Relaxed structures: In(101) on V2C(110) (ζ-Fe2N structure)

The metal film is strained to fit the substrate, and the learned potential PET-MAD placed it. DFT then relaxed the substrate's upper half and the film's two nearest planes, with the rest of the film rigid.

The strained film alone (44 In atoms), relaxed in r2SCAN+rVV10:
44
Lattice="-7.2856 4.994 0 -7.2856 -9.988 0 0 0 30.3441" pbc="T T F"
In -8.615 -8.403 16.934
In -9.358 -2.491 16.931
In -4.674 1.075 16.927
In -10.785 -5.721 16.956
In -7.425 -5.231 16.961
In -4.084 -4.77 16.961
In -12.648 -2.928 17.032
In -5.984 -2.085 16.956
In -2.719 -1.603 16.984
In -7.984 0.603 16.957
In -6.744 3.806 17.012
In -8.954 -6.45 19.543
In -7.64 -3.207 19.547
In -2.952 0.43 19.537
In -8.279 2.624 19.541
In -6.915 -9.117 19.586
In -5.629 -5.918 19.563
In -10.866 -3.696 19.564
In -4.293 -2.772 19.589
In -9.614 -0.518 19.567
In -6.293 -0.063 19.552
In -4.985 3.085 19.556
In -10.479 -7.672 22.064
In -7.167 -7.218 22.064
In -12.466 -4.948 22.064
In -9.154 -4.494 22.064
In -5.843 -4.04 22.064
In -11.141 -1.77 22.064
In -7.83 -1.316 22.064
In -4.518 -0.862 22.064
In -1.207 -0.408 22.064
In -9.817 1.408 22.064
In -6.505 1.862 22.064
In -8.691 -8.62 24.763
In -10.678 -5.896 24.763
In -7.367 -5.442 24.763
In -4.055 -4.988 24.763
In -12.665 -3.172 24.763
In -9.354 -2.718 24.763
In -6.042 -2.264 24.763
In -2.731 -1.81 24.763
In -8.029 0.46 24.763
In -4.718 0.914 24.763
In -6.705 3.638 24.763

The substrate's slab alone (36 C and 72 V atoms), relaxed in r2SCAN+rVV10:
108
Lattice="-7.2856 4.994 0 -7.2856 -9.988 0 0 0 30.3441" pbc="T T F"
V -14.273 -4.635 5.5
V -6.988 -4.635 5.5
V -10.632 -2.856 5.5
V -3.346 -2.856 5.5
V -6.988 0.359 5.5
V -3.346 2.138 5.5
C -6.268 -6.311 5.989
C -9.911 -6.175 5.989
C -6.268 -1.317 5.989
C -9.911 -1.181 5.989
C -2.626 -1.181 5.989
C -6.268 3.677 5.989
V -8.106 -7.029 6.362
V -11.749 -5.457 6.363
V -4.463 -5.456 6.363
V -8.106 -2.035 6.362
V -4.463 -0.462 6.363
V -8.106 2.959 6.362
C -7.427 -8.739 7.144
V -9.254 -4.608 7.074
C -11.069 -3.746 7.144
C -7.427 -3.745 7.144
C -3.784 -3.746 7.144
V -12.897 -2.884 7.074
V -5.611 -2.884 7.074
V -9.254 0.386 7.074
V -1.968 0.386 7.074
C -7.427 1.249 7.144
C -3.784 1.248 7.144
V -5.611 2.11 7.074
V -10.301 -7.07 7.968
V -13.944 -5.416 7.967
V -6.658 -5.416 7.967
V -10.301 -2.076 7.968
V -3.015 -2.076 7.968
V -6.658 -0.422 7.967
V -7.798 -7.873 8.883
V -11.441 -4.612 8.883
V -4.155 -4.612 8.883
V -7.798 -2.879 8.883
V -4.155 0.382 8.883
V -7.798 2.115 8.883
V -5.213 -7.112 9.702
V -8.856 -5.373 9.702
V -5.213 -2.118 9.702
V -8.856 -0.379 9.702
V -1.571 -0.379 9.702
V -5.213 2.876 9.702
C -10.691 -6.242 9.756
C -7.049 -6.242 9.756
C -10.691 -1.248 9.756
C -7.049 -1.248 9.756
C -3.406 -1.248 9.756
C -7.048 3.746 9.756
C -8.194 -8.751 10.649
C -8.194 -3.757 10.649
C -11.836 -3.735 10.649
C -4.551 -3.735 10.649
C -8.194 1.237 10.649
C -4.551 1.259 10.649
V -10.016 -7.867 10.708
V -13.659 -4.618 10.709
V -6.374 -4.618 10.709
V -10.016 -2.873 10.708
V -2.731 -2.873 10.708
V -6.373 0.376 10.709
V -7.437 -7.114 11.519
V -11.079 -5.371 11.519
V -7.437 -2.12 11.519
V -11.079 -0.377 11.519
V -3.793 -0.377 11.519
V -7.437 2.874 11.519
V -8.578 -4.577 12.439
V -12.219 -2.915 12.439
V -4.933 -2.915 12.439
V -8.578 0.417 12.439
V -1.292 0.417 12.439
V -4.933 2.079 12.439
V -9.626 -7.105 13.333
C -11.451 -6.239 13.259
C -7.809 -6.246 13.259
V -13.268 -5.382 13.33
V -5.983 -5.382 13.33
V -9.626 -2.111 13.333
V -2.34 -2.111 13.333
C -7.809 -1.252 13.259
C -11.451 -1.245 13.259
C -4.166 -1.245 13.259
V -5.983 -0.388 13.33
C -7.809 3.742 13.259
V -7.123 -7.956 14.037
V -10.766 -4.532 14.04
V -3.48 -4.532 14.04
V -7.123 -2.962 14.037
V -3.48 0.462 14.04
V -7.123 2.032 14.037
C -8.961 -8.673 14.416
C -12.604 -3.815 14.416
C -5.318 -3.815 14.416
C -8.961 -3.679 14.416
C -5.318 1.179 14.416
C -8.961 1.315 14.416
V -8.24 -5.354 14.904
V -11.883 -2.14 14.903
V -4.597 -2.14 14.903
V -8.24 -0.36 14.904
V -0.954 -0.36 14.904
V -4.597 2.854 14.903

The strained film alone (44 In atoms), relaxed in r2SCAN+rVV10:
44
Lattice="-7.2856 4.994 0 -7.2856 -9.988 0 0 0 30.3441" pbc="T T F"
In -8.709 -7.895 17.33
In -10.696 -5.171 17.33
In -7.385 -4.717 17.33
In -4.073 -4.263 17.33
In -12.683 -2.447 17.33
In -9.371 -1.993 17.33
In -6.06 -1.539 17.33
In -2.748 -1.085 17.33
In -8.047 1.185 17.33
In -4.735 1.639 17.33
In -6.722 4.363 17.33
In -6.898 -8.726 19.931
In -12.197 -6.456 19.931
In -8.885 -6.002 19.931
In -5.573 -5.548 19.931
In -10.872 -3.278 19.931
In -7.56 -2.824 19.931
In -4.249 -2.37 19.931
In -9.547 -0.1 19.931
In -6.236 0.354 19.931
In -2.924 0.808 19.931
In -8.223 3.078 19.931
In -10.434 -7.376 22.446
In -7.123 -6.922 22.446
In -12.421 -4.652 22.446
In -9.11 -4.198 22.446
In -5.798 -3.744 22.446
In -2.486 -3.29 22.446
In -11.097 -1.474 22.446
In -7.785 -1.02 22.446
In -4.473 -0.566 22.446
In -1.162 -0.112 22.446
In -6.46 2.158 22.446
In -8.647 -8.324 25.145
In -10.634 -5.6 25.145
In -7.322 -5.146 25.145
In -4.01 -4.692 25.145
In -12.62 -2.876 25.145
In -9.309 -2.422 25.145
In -5.997 -1.968 25.145
In -2.686 -1.514 25.145
In -7.984 0.756 25.145
In -4.673 1.21 25.145
In -6.66 3.934 25.145
